Relaxed surfaces of Sr4Nb5O15 (C2/m)

Miller indices refer to the conventional cell with roughly a = 17.1 Å, b = 5.7 Å, c = 7.0 Å, beta = 105.8°. A slab's termination, or an adsorbate's site, needn't be the most stable one. Unless it was free, the lattice is the bulk crystal's, which may come from another functional.

A (111) slab with Sr2O5 beyond the crystal's formula (Nb15O50Sr14), relaxed in r2SCAN:
79
Lattice="8.9525 0 0 -0.0031 8.9594 0 0 0 27.4325" pbc="T T F"
O 6.757 3.338 7.793
O 2.215 5.652 7.808
O 0.066 8.951 7.797
O 3.875 1.613 7.855
Sr 4.487 4.518 7.907
O 5.009 7.266 7.855
Sr 2.603 8.172 7.877
Sr 6.293 0.858 7.959
Nb 8.928 0.029 9.604
Nb 7.184 3.581 9.567
Nb 1.757 5.385 9.569
Nb 3.614 1.803 9.717
O 2.74 3.621 9.694
O 8.946 4.498 9.706
O 6.198 5.353 9.667
Nb 5.37 7.183 9.7
O 7.135 8.071 9.697
O 1.822 0.868 9.804
O 8.046 1.806 9.777
O 0.96 7.186 9.825
O 5.331 2.742 9.915
O 4.422 8.931 9.934
O 3.588 6.253 10.03
Sr 8.084 6.293 11.633
Sr 0.854 2.691 11.652
O 7.195 3.789 11.743
Sr 4.481 4.459 11.74
O 1.705 5.27 11.744
Sr 2.665 8.079 11.735
O 3.391 1.912 11.782
O 5.531 6.988 11.778
O 0.088 8.883 11.76
O 3.553 6.29 13.564
O 4.43 8.935 13.606
Nb 8.925 0.029 13.689
O 1.786 0.881 13.708
Nb 3.616 1.781 13.744
O 8.104 1.814 13.657
O 5.369 2.684 13.716
Nb 7.122 3.586 13.688
O -0.001 4.487 13.724
Nb 1.813 5.338 13.743
O 0.891 7.163 13.716
Nb 5.367 7.163 13.716
O 2.633 3.553 13.776
O 6.304 5.392 13.827
O 7.182 8.037 13.869
O 0.08 0.097 15.689
Sr 6.257 0.908 15.692
O 3.543 1.578 15.69
O 7.347 3.456 15.65
O 1.695 5.444 15.673
Sr 8.07 6.247 15.697
O 5.204 7.339 15.655
Sr 0.931 2.676 15.78
Sr 2.65 8.034 15.799
O 7.147 8.074 17.402
O 5.407 2.626 17.517
O 6.313 5.396 17.499
O 8.916 4.499 17.628
O 0.823 7.14 17.608
O 1.792 0.87 17.726
O 7.998 1.747 17.739
O 2.692 3.561 17.655
Nb 7.124 3.565 17.716
O 3.6 6.256 17.736
Nb 5.365 7.143 17.733
O 4.54 0.014 17.766
Nb 1.81 5.338 17.829
Nb 3.554 1.786 17.866
Nb 0.025 8.941 17.864
Sr 6.251 0.849 19.526
Sr 4.445 4.51 19.474
O 3.981 2.03 19.64
O 6.863 3.754 19.578
O 1.716 5.376 19.635
Sr 8.132 6.155 19.556
O 5.726 7.061 19.577
O 8.52 8.675 19.625

A (111) slab with O3 beyond the crystal's formula (Nb15O48Sr12), relaxed in r2SCAN:
75
Lattice="8.9525 0 0 -0.0031 8.9594 0 0 0 27.4212" pbc="T T F"
O 0.334 8.912 7.719
O 3.46 1.63 7.785
O 2.095 5.613 7.835
O 4.954 6.993 7.765
Sr 2.684 8.124 7.753
Sr 4.314 4.515 7.986
Nb 8.904 0.035 9.439
O 5.411 2.711 9.472
O 6.274 5.306 9.522
Nb 5.373 7.15 9.534
Nb 3.541 1.796 9.573
Nb 1.746 5.409 9.627
O 8.038 1.829 9.74
O 2.663 3.586 9.706
O 7.138 8.068 9.675
O 8.895 4.484 9.839
O 4.432 8.905 9.835
Nb 7.121 3.568 9.916
O 3.569 6.296 9.94
O 0.903 7.213 9.876
O 1.792 0.857 9.958
Sr 6.185 0.81 11.607
Sr 1.04 2.741 11.63
Sr 8.064 6.328 11.63
O 7.041 3.507 11.733
Sr 2.731 8.014 11.672
O 8.737 8.955 11.709
O 3.711 1.801 11.757
O 1.678 5.358 11.755
O 5.585 7.21 11.775
O 1.76 0.92 13.477
O 4.54 0.009 13.641
O 8.9 4.46 13.574
O 0.847 7.176 13.577
Nb 0.004 8.954 13.563
Nb 3.578 1.786 13.711
O 8.054 1.786 13.711
Nb 1.815 5.392 13.703
O 3.576 6.265 13.711
Nb 5.338 7.139 13.718
O 2.616 3.563 13.78
O 6.305 5.355 13.844
O 7.205 8.07 13.847
O 5.396 2.651 13.945
Nb 7.149 3.577 13.858
O 1.568 5.32 15.646
O 0.115 0.065 15.688
O 3.445 1.771 15.664
O 7.368 3.576 15.712
Sr 4.422 4.517 15.749
O 5.475 7.173 15.666
Sr 6.116 0.83 15.792
Sr 0.971 2.761 15.814
Sr 8.041 6.203 15.791
Nb 0.035 0.004 17.506
O 5.364 2.715 17.463
O 6.25 5.318 17.545
O 3.583 6.235 17.481
O 2.721 3.626 17.586
O 7.21 8.046 17.582
O 8.07 1.743 17.681
O 0.015 4.462 17.746
O 4.49 8.945 17.715
Nb 3.615 1.775 17.848
Nb 5.407 7.122 17.795
O 1.745 0.861 17.949
Nb 1.78 5.38 17.888
O 0.879 7.224 17.899
Nb 7.205 3.537 17.982
Sr 2.839 8.015 19.436
O 3.696 1.942 19.637
O 5.058 6.917 19.586
O 6.819 3.618 19.702
Sr 4.469 4.407 19.668
O 2.198 5.538 19.657

A (111) slab with O5 beyond the crystal's formula (Nb15O50Sr12), relaxed in r2SCAN:
77
Lattice="8.9525 0 0 -0.0031 8.9594 0 0 0 27.4325" pbc="T T F"
O 3.596 1.786 7.85
O 6.852 3.678 7.776
Sr 4.464 4.382 7.794
O 2.218 5.617 7.816
Sr 2.73 8.159 7.778
O 0.353 8.863 7.767
O 4.965 6.923 7.876
Nb 8.926 0.039 9.482
Nb 7.213 3.53 9.495
Nb 1.793 5.388 9.569
Nb 5.459 7.163 9.614
Nb 3.675 1.746 9.654
O 8.138 1.827 9.716
O 8.936 4.522 9.741
O 7.216 7.97 9.666
O 5.314 2.806 9.846
O 2.713 3.622 9.794
O 4.346 8.861 9.797
O 1.82 0.856 9.89
O 6.196 5.356 9.869
O 0.994 7.186 9.852
O 3.57 6.226 10.076
Sr 0.9 2.678 11.582
Sr 8.089 6.274 11.589
Sr 4.49 4.461 11.662
Sr 2.68 8.059 11.674
O 0.036 8.875 11.749
O 3.468 1.89 11.793
O 7.257 3.696 11.775
O 1.669 5.291 11.793
O 5.452 7.118 11.783
O 1.807 0.845 13.641
O 3.553 6.29 13.585
Nb 8.924 0.025 13.652
Nb 3.612 1.788 13.746
O 8.159 1.834 13.687
O 5.369 2.684 13.716
O 2.579 3.533 13.745
Nb 7.126 3.579 13.686
O 6.316 5.397 13.717
O 0.891 7.163 13.716
Nb 5.367 7.163 13.716
O 4.418 8.93 13.715
O 8.931 4.522 13.792
Nb 1.814 5.342 13.781
O 7.182 8.037 13.848
O 0.117 0.076 15.639
O 7.27 3.477 15.64
O 5.282 7.208 15.649
O 3.481 1.671 15.657
O 1.746 5.452 15.684
Sr 6.248 0.907 15.771
Sr 8.055 6.267 15.758
Sr 2.645 8.052 15.844
Sr 0.885 2.69 15.851
O 7.165 8.101 17.356
O 8.918 4.511 17.543
O 4.542 0.011 17.564
O 8.025 1.745 17.638
O 5.424 2.561 17.587
O 6.388 5.465 17.635
O 0.789 7.141 17.581
O 1.802 0.845 17.692
O 2.6 3.54 17.716
Nb 7.063 3.621 17.778
O 3.518 6.357 17.766
Nb 5.275 7.164 17.819
Nb 3.525 1.838 17.937
Nb 8.942 8.939 17.864
Nb 1.812 5.328 17.95
Sr 6.274 0.985 19.639
O 7.142 3.581 19.583
O 5.77 7.403 19.557
O 8.517 8.709 19.617
O 3.886 1.689 19.657
O 1.429 5.464 19.666
Sr 8.005 6.167 19.655
